Relaxed crystal structures

In5AlO4 (R-3m), relaxed in r2SCAN:
{"group": "R-3m", "cell": {"a": 3.111, "c": 57.826}, "sites": [["In", "3a", 0, 0, 0], ["In", "6c", 0, 0, 0.1119], ["In", "6c", 0, 0, 0.3904], ["Al", "3b", 0, 0, 0.5], ["O", "6c", 0, 0, 0.1509], ["O", "6c", 0, 0, 0.3124]]}

In5AlO4 (R-3m), relaxed in r2SCAN:
{"group": "R-3m", "cell": {"a": 3.261, "c": 107.432}, "sites": [["In", "3a", 0, 0, 0], ["In", "6c", 0, 0, 0.0551], ["In", "6c", 0, 0, 0.4195], ["In", "6c", 0, 0, 0.1144], ["In", "6c", 0, 0, 0.8072], ["In", "3b", 0, 0, 0.5], ["Al", "6c", 0, 0, 0.6942], ["O", "6c", 0, 0, 0.6768], ["O", "6c", 0, 0, 0.0276], ["O", "6c", 0, 0, 0.7117], ["O", "6c", 0, 0, 0.3987]]}

In5AlO4 (P4/nmm), relaxed in r2SCAN:
{"group": "P4/nmm", "origin": 2, "cell": {"a": 6.994, "c": 7.374}, "sites": [["In", "2c", 0.25, 0.25, 0.0044], ["In", "8j", 0.0271, 0.0271, 0.3071], ["Al", "2a", 0.75, 0.25, 0], ["O", "8i", 0.25, 0.5417, 0.8571]]}

In5AlO4 (P2/m), relaxed in r2SCAN:
{"group": "P2/m", "cell": {"a": 53.962, "b": 3.199, "c": 5.966, "beta": 93.19}, "sites": [["Al", "2m", 0.0208, 0, 0.2635], ["Al", "2n", 0.1364, 0.5, 0.1038], ["Al", "2n", 0.0949, 0.5, 0.5775], ["In", "2n", 0.0351, 0.5, 0.7628], ["In", "2m", 0.1508, 0, 0.6021], ["In", "2m", 0.0805, 0, 0.0782], ["In", "2n", 0.1963, 0.5, 0.9187], ["In", "2m", 0.2181, 0, 0.432], ["In", "2m", 0.2605, 0, 1.0717], ["In", "2n", 0.2623, 0.5, 0.5855], ["In", "2m", 0.3164, 0, 0.1438], ["In", "2n", 0.3174, 0.5, 0.6428], ["In", "2n", 0.3737, 0.5, 0.6965], ["In", "2m", 0.3731, 0, 0.1948], ["In", "2n", 0.4234, 0.5, 1.0266], ["In", "2m", 0.4233, 0, 0.5251], ["In", "2n", 0.4741, 0.5, 0.3447], ["In", "2m", 0.4743, 0, 0.8432], ["O", "2m", 0.0354, 0, 0.5335], ["O", "2m", 0.0392, 0, 0.0214], ["O", "2n", 0.0052, 0.5, 0.2418], ["O", "2n", 0.1512, 0.5, 0.3732], ["O", "2n", 0.0802, 0.5, 0.3076], ["O", "2n", 0.1547, 0.5, 0.862], ["O", "2n", 0.0765, 0.5, 0.8195], ["O", "2m", 0.1208, 0, 0.0831], ["O", "2m", 0.1104, 0, 0.5988], ["O", "2m", 0.1966, 0, 0.1423], ["O", "2m", 0.1919, 0, 0.6735], ["O", "2n", 0.2387, 0.5, 0.9107]]}

In5AlO4 (P-3m1), relaxed in r2SCAN:
{"group": "P-3m1", "cell": {"a": 3.324, "c": 137.857}, "sites": [["In", "1a", 0, 0, 0], ["In", "2c", 0, 0, 0.0422], ["In", "2c", 0, 0, 0.0844], ["In", "2c", 0, 0, 0.1266], ["In", "2c", 0, 0, 0.1688], ["In", "2d", "2/3", "1/3", 0.1926], ["In", "2c", 0, 0, 0.2164], ["In", "2d", "1/3", "2/3", 0.2403], ["In", "2c", 0, 0, 0.2614], ["In", "2d", "2/3", "1/3", 0.2814], ["In", "2d", "1/3", "2/3", 0.3011], ["In", "2c", 0, 0, 0.3208], ["In", "2d", "2/3", "1/3", 0.3409], ["In", "2d", "1/3", "2/3", 0.3608], ["In", "2c", 0, 0, 0.3807], ["In", "2d", "2/3", "1/3", 0.4005], ["In", "2d", "1/3", "2/3", 0.4204], ["In", "2c", 0, 0, 0.4403], ["In", "2d", "2/3", "1/3", 0.4602], ["In", "2d", "1/3", "2/3", 0.4802], ["In", "1b", 0, 0, 0.5], ["Al", "2d", "2/3", "1/3", 0.0211], ["Al", "2d", "1/3", "2/3", 0.0633], ["Al", "2d", "2/3", "1/3", 0.1055], ["Al", "2d", "1/3", "2/3", 0.1477], ["O", "2d", "2/3", "1/3", 0.0076], ["O", "2c", 0, 0, 0.0211], ["O", "2d", "2/3", "1/3", 0.0346], ["O", "2d", "1/3", "2/3", 0.0498], ["O", "2c", 0, 0, 0.0633], ["O", "2d", "1/3", "2/3", 0.0768], ["O", "2d", "2/3", "1/3", 0.092], ["O", "2c", 0, 0, 0.1055], ["O", "2d", "2/3", "1/3", 0.119], ["O", "2d", "1/3", "2/3", 0.1342], ["O", "2c", 0, 0, 0.1477], ["O", "2d", "1/3", "2/3", 0.1612], ["O", "2d", "2/3", "1/3", 0.1766], ["O", "2c", 0, 0, 0.1931], ["O", "2d", "2/3", "1/3", 0.2088], ["O", "2d", "1/3", "2/3", 0.2244]]}

In5AlO4 (R-3m), relaxed in r2SCAN:
{"group": "R-3m", "cell": {"a": 3.261, "c": 213.404}, "sites": [["In", "3a", 0, 0, 0], ["In", "6c", 0, 0, 0.6823], ["In", "6c", 0, 0, 0.7101], ["In", "6c", 0, 0, 0.7378], ["In", "6c", 0, 0, 0.4201], ["In", "6c", 0, 0, 0.1008], ["In", "6c", 0, 0, 0.7807], ["In", "6c", 0, 0, 0.4604], ["In", "6c", 0, 0, 0.1403], ["In", "6c", 0, 0, 0.8202], ["In", "3b", 0, 0, 0.5], ["Al", "6c", 0, 0, 0.3629], ["Al", "6c", 0, 0, 0.0573], ["O", "6c", 0, 0, 0.0105], ["O", "6c", 0, 0, 0.3541], ["O", "6c", 0, 0, 0.6962], ["O", "6c", 0, 0, 0.3717], ["O", "6c", 0, 0, 0.0485], ["O", "6c", 0, 0, 0.724], ["O", "6c", 0, 0, 0.0661], ["O", "6c", 0, 0, 0.4097]]}

In5AlO4 (C2/m), relaxed in r2SCAN:
{"group": "C2/m", "cell": {"a": 5.651, "b": 3.255, "c": 35.973, "beta": 86.77}, "sites": [["In", "2a", 0, 0, 0], ["In", "4i", -0.0592, 0, 0.165], ["In", "4i", 0.2413, 0, 0.2577], ["In", "4i", 0.2078, 0, 0.3449], ["In", "4i", 0.8582, 0, 0.4225], ["In", "2d", 0, 0.5, 0.5], ["Al", "4i", 0.6369, 0, 0.0825], ["O", "4i", 0.656, 0, 0.0302], ["O", "4i", -0.03, 0, 0.0825], ["O", "4i", 0.6185, 0, 0.1348], ["O", "4i", 0.263, 0, 0.1957]]}

In5AlO4 (P-3m1), relaxed in r2SCAN:
{"group": "P-3m1", "cell": {"a": 3.263, "c": 142.642}, "sites": [["In", "2c", 0, 0, 0.011], ["In", "2d", "2/3", "1/3", 0.0343], ["In", "2d", "2/3", "1/3", 0.0758], ["In", "2d", "2/3", "1/3", 0.1173], ["In", "2d", "1/3", "2/3", 0.1406], ["In", "2d", "1/3", "2/3", 0.1627], ["In", "2c", 0, 0, 0.186], ["In", "2c", 0, 0, 0.2275], ["In", "2c", 0, 0, 0.2689], ["In", "2d", "2/3", "1/3", 0.2923], ["In", "2d", "2/3", "1/3", 0.3141], ["In", "2d", "1/3", "2/3", 0.3335], ["In", "2c", 0, 0, 0.353], ["In", "2d", "2/3", "1/3", 0.3726], ["In", "2d", "1/3", "2/3", 0.3922], ["In", "2c", 0, 0, 0.412], ["In", "2d", "2/3", "1/3", 0.4317], ["In", "2d", "1/3", "2/3", 0.4512], ["In", "2c", 0, 0, 0.4707], ["In", "2d", "2/3", "1/3", 0.4903], ["Al", "2d", "1/3", "2/3", 0.0551], ["Al", "2c", 0, 0, 0.0966], ["Al", "2d", "2/3", "1/3", 0.2067], ["Al", "2d", "1/3", "2/3", 0.2482], ["O", "2c", 0, 0, 0.0266], ["O", "2d", "1/3", "2/3", 0.0419], ["O", "2d", "2/3", "1/3", 0.0551], ["O", "2d", "1/3", "2/3", 0.0682], ["O", "2c", 0, 0, 0.0834], ["O", "2d", "2/3", "1/3", 0.0966], ["O", "2c", 0, 0, 0.1097], ["O", "2d", "1/3", "2/3", 0.1251], ["O", "2d", "1/3", "2/3", 0.1782], ["O", "2d", "2/3", "1/3", 0.1935], ["O", "2c", 0, 0, 0.2067], ["O", "2d", "2/3", "1/3", 0.2198], ["O", "2d", "1/3", "2/3", 0.235], ["O", "2c", 0, 0, 0.2482], ["O", "2d", "1/3", "2/3", 0.2613], ["O", "2d", "2/3", "1/3", 0.2767]]}

In5AlO4 (P-3m1), relaxed in r2SCAN:
{"group": "P-3m1", "cell": {"a": 3.258, "c": 35.923}, "sites": [["In", "1a", 0, 0, 0], ["In", "1b", 0, 0, 0.5], ["In", "2c", 0, 0, 0.165], ["In", "2d", "1/3", "2/3", 0.2577], ["In", "2d", "1/3", "2/3", 0.3447], ["In", "2d", "1/3", "2/3", 0.5779], ["Al", "2d", "1/3", "2/3", 0.9175], ["O", "2c", 0, 0, 0.0825], ["O", "2d", "1/3", "2/3", 0.1957], ["O", "2d", "1/3", "2/3", 0.8652], ["O", "2d", "1/3", "2/3", 0.9698]]}

In5AlO4 (P-1), relaxed in r2SCAN:
{"group": "P-1", "cell": {"a": 3.254, "b": 3.255, "c": 36.24, "alpha": 89.12, "beta": 87.27, "gamma": 59.99}, "sites": [["In", "1a", 0, 0, 0], ["In", "1h", 0.5, 0.5, 0.5], ["In", "2i", -0.1212, 0.2618, 0.9185], ["In", "2i", 0.3193, 0.1341, 0.244], ["In", "2i", 0.3687, 0.1265, 0.1577], ["In", "2i", 0.4027, 0.5208, 0.6639], ["Al", "2i", 0.118, 0.1771, 0.5819], ["O", "2i", 0.0873, 0.1836, 0.6338], ["O", "2i", 0.1489, 0.1705, 0.53], ["O", "2i", 0.2822, 0.142, 0.3056], ["O", "2i", 0.4512, 0.5105, 0.5819]]}
